Relaxed structures: Fm-3m LiH(100) on Amm2 BaTiO3(100)

2 cells of LiH(100) on 1 of BaTiO3(100), with [010] along [011]; the film is strained by +0.7% and +0.4% in the plane and −0.1% along its normal. The learned potential PET-MAD placed the film on the substrate, for up to three pairs of terminations. DFT then relaxed up to 6 Å on each side of the interface, with the rest of the substrate held and the rest of the film rigid, and the same atoms of each slab alone.

The strained slab of Fm-3m LiH(100) alone (18 H and 18 Li atoms), relaxed in r2SCAN+rVV10:
36
Lattice="4.0134 0 0 0.0106 4.0134 0 0 0 30.24" pbc="T T F"
H 0.074 0.063 7.162
Li 2.081 0.063 7.211
Li 0.08 2.069 7.211
H 2.087 2.07 7.162
Li 0.073 0.063 9.149
Li 2.085 2.069 9.149
H 2.081 0.063 9.153
H 0.079 2.07 9.153
H 0.073 0.063 11.134
Li 2.079 0.062 11.132
Li 0.078 2.069 11.132
H 2.085 2.069 11.134
Li 0.072 0.062 13.11
H 2.078 0.062 13.11
H 0.077 2.069 13.11
Li 2.084 2.069 13.11
H 0.072 0.062 15.103
Li 2.078 0.062 15.103
Li 0.077 2.069 15.103
H 2.084 2.069 15.103
Li 0.072 0.062 17.097
H 2.078 0.062 17.097
H 0.077 2.069 17.097
Li 2.084 2.069 17.097
H 0.072 0.062 19.09
Li 2.078 0.062 19.09
Li 0.077 2.069 19.09
H 2.084 2.069 19.09
Li 0.073 0.063 21.068
H 2.081 0.064 21.064
H 0.079 2.07 21.064
Li 2.085 2.07 21.068
H 0.075 0.063 23.049
Li 2.082 0.062 22.984
Li 0.08 2.069 22.984
H 2.087 2.07 23.049

The interface (5 Ba, 18 H, 18 Li, 15 O and 5 Ti atoms), relaxed in r2SCAN+rVV10:
61
Lattice="4.0134 0 0 0.0106 4.0134 0 0 0 50.4" pbc="T T F"
O 0.157 2.097 7.05
O 2.101 0.146 7.051
Ti 1.956 1.95 7.17
Ba 0.008 0.006 8.967
O 2.075 2.068 9.049
O 2.066 0.1 11.036
O 0.108 2.064 11.036
Ti 1.951 1.947 11.052
Ba 0.005 0.005 13.017
O 2.067 2.062 13.017
O 2.055 0.081 15.003
Ti 1.97 1.965 15.003
O 0.087 2.055 15.003
Ba 0.005 0.005 16.988
O 2.067 2.062 16.988
O 2.055 0.081 18.974
Ti 1.97 1.965 18.974
O 0.087 2.055 18.974
Ba 0.008 0.008 20.933
O 2.066 2.061 20.948
O 2.048 0.071 22.955
O 0.073 2.049 22.955
Ti 1.987 1.978 22.971
Ba 0.011 0.009 24.83
O 2.063 2.06 24.883
Li 2.052 2.05 26.84
H 2.053 0.05 27.337
H 0.049 2.059 27.337
Li 0.048 0.055 27.756
H 0.046 0.053 29.535
Li 2.053 0.053 29.518
Li 0.051 2.061 29.518
H 2.058 2.059 29.555
Li 0.047 0.054 31.529
H 2.053 0.054 31.512
H 0.052 2.061 31.512
Li 2.058 2.061 31.499
H 0.047 0.055 33.507
Li 2.054 0.055 33.507
Li 0.052 2.061 33.507
H 2.059 2.061 33.507
Li 0.047 0.055 35.5
H 2.054 0.055 35.5
H 0.052 2.061 35.5
Li 2.059 2.061 35.5
H 0.047 0.055 37.494
Li 2.054 0.055 37.494
Li 0.052 2.061 37.494
H 2.059 2.061 37.494
Li 0.047 0.055 39.487
H 2.054 0.055 39.487
H 0.052 2.061 39.487
Li 2.059 2.061 39.487
H 0.049 0.056 41.461
Li 2.055 0.056 41.465
Li 0.053 2.062 41.465
H 2.061 2.063 41.461
Li 0.05 0.055 43.381
H 2.057 0.055 43.445
H 0.056 2.062 43.445
Li 2.062 2.061 43.381
